Relaxed structures from a DFT study of interstitial H in amorphous In-Ga-Zn oxide (In:Ga:Zn = 2:1:3)

They can include metastable forms and reference structures, such as a clean host or a free molecule. Learned potentials proposed many of the starting structures, and made any amorphous part.

A periodic cell (Ga12HIn24O90Zn36, charge -1), relaxed in r2SCAN:
163
Lattice="12.6884 0 0 0 12.6884 0 0 0 12.6884" pbc="T T T"
O 4.359 5.524 0.049
Ga 6.174 6.003 0.105
Zn 8.905 10.203 0.165
O 1.457 1.827 0.28
Ga 1.189 3.631 0.542
O 12.275 12.244 0.532
In 6.049 2.391 0.607
O 2.224 9.451 0.639
O 6.984 0.331 0.695
O 12.058 3.824 0.743
O 4.178 11.995 0.684
O 5.658 7.912 0.764
O 12.115 9.656 0.85
Zn 8.328 4.19 1
Zn 11.059 5.45 1.069
O 8.81 8.358 1.05
In 0.621 8.001 1.346
Zn 3.917 8.426 1.311
O 9.567 11.593 1.336
In 8.848 0.954 1.56
Ga 3.452 5.505 1.649
In 6.005 11.275 1.581
O 4.355 2.482 1.737
O 7.153 5.875 1.724
O 10.891 1.492 1.777
Ga 11.303 11.106 1.782
Zn 2.895 10.908 1.878
In 0.45 0.856 1.954
O 2.163 4.267 1.965
O 2.591 7.118 1.995
Zn 7.104 8.374 2.036
Zn 3.823 0.724 2.073
O 11.667 6.876 2.137
O 7.457 2.638 2.156
O 9.741 4.438 2.249
Zn 10.189 8.207 2.37
O 4.399 9.858 2.562
O 7.265 10.182 2.819
O 2.231 12.55 2.766
In 11.092 3.104 3.052
O 4.598 5.228 3.125
O 10.609 9.927 3.211
O 5.37 12.665 3.215
Ga 6.308 5.879 3.35
O 12.231 11.994 3.286
O 0.353 2.436 3.393
Zn 6.675 1.458 3.481
Zn 4.259 3.304 3.47
O 8.339 0.418 3.627
O 0.574 8.338 3.605
Zn 1.415 4.045 3.737
Zn 9.201 5.33 3.831
In 8.856 11.036 3.858
Zn 2.221 7.28 4.014
O 6.519 7.666 3.95
O 9.699 7.229 4.074
Zn 4.997 8.936 4.193
In 11.857 6.775 4.39
In 12.512 10.132 4.377
O 11.02 4.759 4.509
O 1.104 5.754 4.512
O 7.46 5.212 4.645
O 5.631 2.543 4.702
Zn 11.596 0.481 4.798
O 2.742 2.97 4.816
Zn 2.108 12.418 4.774
O 10.546 2.165 4.999
O 1.729 10.577 5.102
O 3.68 7.7 5.168
In 5.313 12.057 5.199
In 8.177 7.803 5.38
O 10.092 12.08 5.42
Zn 8.864 0.992 5.516
Zn 6.893 3.73 5.691
O 8.287 9.858 5.651
O 4.832 10.148 5.68
O 0.601 0.648 5.846
O 3.613 0.338 5.948
Ga 1.37 2.329 5.984
Ga 11.13 3.651 5.98
O 11.398 9.357 5.957
In 4.284 2.444 6.328
O 7.027 12.489 6.304
O 0.202 3.618 6.514
Zn 0.9 5.628 6.514
O 11.953 6.642 6.516
In 2.93 9.659 6.529
O 7.986 2.42 6.636
Zn 10.019 10.524 6.612
O 5.228 4.33 6.762
In 4.203 6.512 6.814
O 8.637 7.059 7.232
Zn 7.268 10.712 7.209
O 1.4 8.261 7.26
O 2.553 5.41 7.38
Ga 12.408 8.982 7.447
O 2.511 2.307 7.475
O 10.395 4.289 7.516
Zn 12.432 12.637 7.637
Zn 6.927 1.096 7.785
O 0.101 10.747 7.937
O 3.861 8.302 8.013
O 10.983 1.119 8.143
Zn 8.76 3.471 8.089
In 10.589 6.433 8.088
In 3.096 0.363 8.233
O 5.049 1.482 8.171
O 9.08 11.056 8.191
O 5.709 6.41 8.332
O 3.082 10.96 8.335
Zn 2.293 3.964 8.629
Ga 5.598 4.602 8.579
O 11.443 8.25 8.835
Ga 2.264 7.866 8.889
In 5.212 9.917 8.884
Zn 9.555 0.141 9.017
In 7.483 7.166 9.04
O 1.11 0.18 9.069
O 7.187 3.974 9.136
In 11.662 2.845 9.195
O 7.861 0.991 9.49
Ga 1.179 10.984 9.506
H 5.439 12.555 9.588
O 0.954 3.119 9.694
O 4.156 4.113 9.666
O 7.247 9.116 9.729
O 11.896 5.282 9.796
O 9.297 6.499 9.822
O 9.719 3.288 9.892
Zn 8.954 10.096 9.866
Zn 4.749 2.279 10.027
O 2.15 6.393 9.967
O 1.442 9.097 10.029
O 5.457 11.85 10.257
O 3.296 1.092 10.38
Zn 10.197 4.966 10.699
O 4.511 9.126 10.717
O 12.272 10.877 10.734
In 7.863 2.853 10.821
In 11.902 8.828 10.8
In 1.257 1.379 10.867
Ga 0.584 5.86 10.874
O 9.307 11.878 10.931
O 11.794 1.475 11.057
Zn 3.399 5.282 11.077
O 2.133 11.411 11.232
O 6.064 1.747 11.309
O 9.849 9.124 11.319
In 7.259 12.447 11.327
O 6.952 6.928 11.359
Zn 2.851 9.522 11.421
Zn 3.872 12.284 11.508
Zn 11.147 12.33 11.452
Zn 6.172 8.85 11.639
O 1.676 4.79 11.921
In 8.951 7.32 11.88
O 12.66 7.248 11.988
O 6.852 4.183 12.34
O 9.667 5.476 12.443
O 6.995 10.5 12.402
O 9.034 2.306 12.522
Zn 0.71 10.846 12.482
Zn 10.984 2.373 12.592

A periodic cell (Ga12HIn24O90Zn36, charge -1), relaxed in HSE06:
163
Lattice="12.6884 0 0 0 12.6884 0 0 0 12.6884" pbc="T T T"
O 4.364 5.525 0.051
Ga 6.18 5.995 0.107
Zn 8.901 10.187 0.185
O 1.45 1.839 0.28
Ga 1.186 3.641 0.541
In 6.065 2.386 0.606
O 2.236 9.442 0.632
O 12.309 12.247 0.554
O 6.993 0.324 0.692
O 12.062 3.831 0.746
O 4.2 11.985 0.691
O 5.662 7.904 0.757
O 12.139 9.669 0.913
Zn 8.333 4.184 0.996
O 8.822 8.341 1.036
Zn 11.049 5.454 1.062
In 0.628 8.007 1.349
Zn 3.922 8.416 1.31
O 9.608 11.616 1.272
In 8.85 0.947 1.553
Ga 3.459 5.505 1.648
In 6.021 11.27 1.579
O 7.149 5.869 1.725
O 10.88 1.492 1.789
O 4.394 2.453 1.755
Ga 11.313 11.127 1.798
Zn 2.925 10.896 1.876
In 0.469 0.855 1.959
O 2.182 4.257 1.955
O 2.589 7.111 1.992
Zn 7.112 8.371 2.022
Zn 3.848 0.699 2.089
O 7.467 2.614 2.147
O 11.677 6.881 2.126
O 9.747 4.432 2.241
Zn 10.208 8.228 2.359
O 4.421 9.838 2.558
O 7.312 10.19 2.774
O 2.237 12.54 2.766
In 11.087 3.101 3.051
O 4.609 5.226 3.114
O 10.587 9.955 3.218
O 5.382 12.632 3.235
Ga 6.314 5.883 3.35
O 12.241 11.992 3.302
O 0.344 2.434 3.368
Zn 6.666 1.441 3.469
Zn 4.27 3.309 3.473
O 8.344 0.41 3.616
O 0.565 8.333 3.613
Zn 1.423 4.031 3.723
Zn 9.202 5.337 3.819
O 6.538 7.668 3.95
In 8.845 11.046 3.877
Zn 2.218 7.267 4.016
O 9.707 7.234 4.063
Zn 4.976 8.909 4.205
In 11.863 6.758 4.37
In 12.501 10.12 4.374
O 11.022 4.757 4.488
O 1.098 5.742 4.497
O 7.458 5.187 4.625
O 5.62 2.52 4.709
Zn 11.59 0.491 4.795
O 2.735 2.962 4.821
Zn 2.086 12.408 4.78
O 10.549 2.184 4.996
O 1.693 10.576 5.135
O 3.702 7.638 5.156
In 5.288 12.054 5.22
In 8.198 7.831 5.355
O 10.081 12.099 5.423
Zn 8.864 1.011 5.503
O 8.273 9.873 5.638
O 4.759 10.158 5.646
Zn 6.871 3.723 5.686
O 0.589 0.662 5.856
O 3.597 0.339 5.952
Ga 1.366 2.333 5.993
Ga 11.124 3.674 5.976
O 11.4 9.394 5.969
In 4.272 2.431 6.327
O 6.995 12.49 6.301
O 0.195 3.625 6.49
Zn 0.89 5.616 6.496
O 11.945 6.646 6.487
O 7.979 2.419 6.634
In 2.911 9.698 6.566
Zn 10 10.543 6.608
O 5.209 4.306 6.769
In 4.181 6.518 6.834
O 8.63 7.102 7.205
Zn 7.247 10.719 7.225
O 1.394 8.289 7.261
O 2.534 5.429 7.4
O 2.506 2.308 7.477
O 10.348 4.34 7.472
Ga 12.408 9.014 7.451
Zn 12.444 12.654 7.653
Zn 6.914 1.103 7.783
In 10.578 6.452 8.049
O 3.845 8.304 8.009
O 0.072 10.764 7.978
Zn 8.76 3.474 8.084
O 10.978 1.114 8.173
O 5.029 1.474 8.171
O 9.067 11.047 8.194
In 3.087 0.376 8.254
O 5.726 6.396 8.3
O 3.03 10.987 8.342
Zn 2.285 3.959 8.634
Ga 5.595 4.593 8.574
O 11.449 8.245 8.819
Ga 2.254 7.869 8.882
In 5.248 9.91 8.881
Zn 9.535 0.124 9.023
In 7.484 7.177 9.008
O 1.108 0.194 9.096
O 7.171 3.945 9.135
In 11.649 2.784 9.265
O 7.851 0.994 9.493
Ga 1.188 10.993 9.516
H 5.449 12.558 9.607
O 0.935 3.102 9.696
O 4.157 4.113 9.667
O 11.912 5.308 9.8
O 9.286 6.505 9.779
O 7.279 9.075 9.776
O 9.721 3.302 9.886
Zn 8.957 10.089 9.876
Zn 4.754 2.274 10.034
O 2.156 6.414 9.981
O 1.439 9.1 10.018
O 5.47 11.866 10.282
O 3.292 1.098 10.393
Zn 10.206 4.998 10.665
O 4.522 9.144 10.702
In 7.868 2.848 10.819
In 11.907 8.821 10.771
O 12.28 10.859 10.767
In 1.263 1.385 10.883
Ga 0.59 5.882 10.879
O 9.302 11.88 10.92
O 11.798 1.458 11.087
Zn 3.398 5.286 11.08
O 2.141 11.403 11.237
O 6.075 1.754 11.318
O 9.874 9.106 11.319
In 7.267 12.445 11.335
O 6.957 6.903 11.363
Zn 2.85 9.514 11.4
Zn 3.877 12.276 11.511
Zn 11.145 12.305 11.487
Zn 6.176 8.84 11.632
O 1.67 4.793 11.916
In 8.941 7.325 11.853
O 12.683 7.281 11.984
O 6.857 4.17 12.346
O 9.68 5.5 12.417
O 7 10.5 12.405
O 9.034 2.299 12.512
Zn 0.716 10.83 12.494
Zn 10.986 2.371 12.618
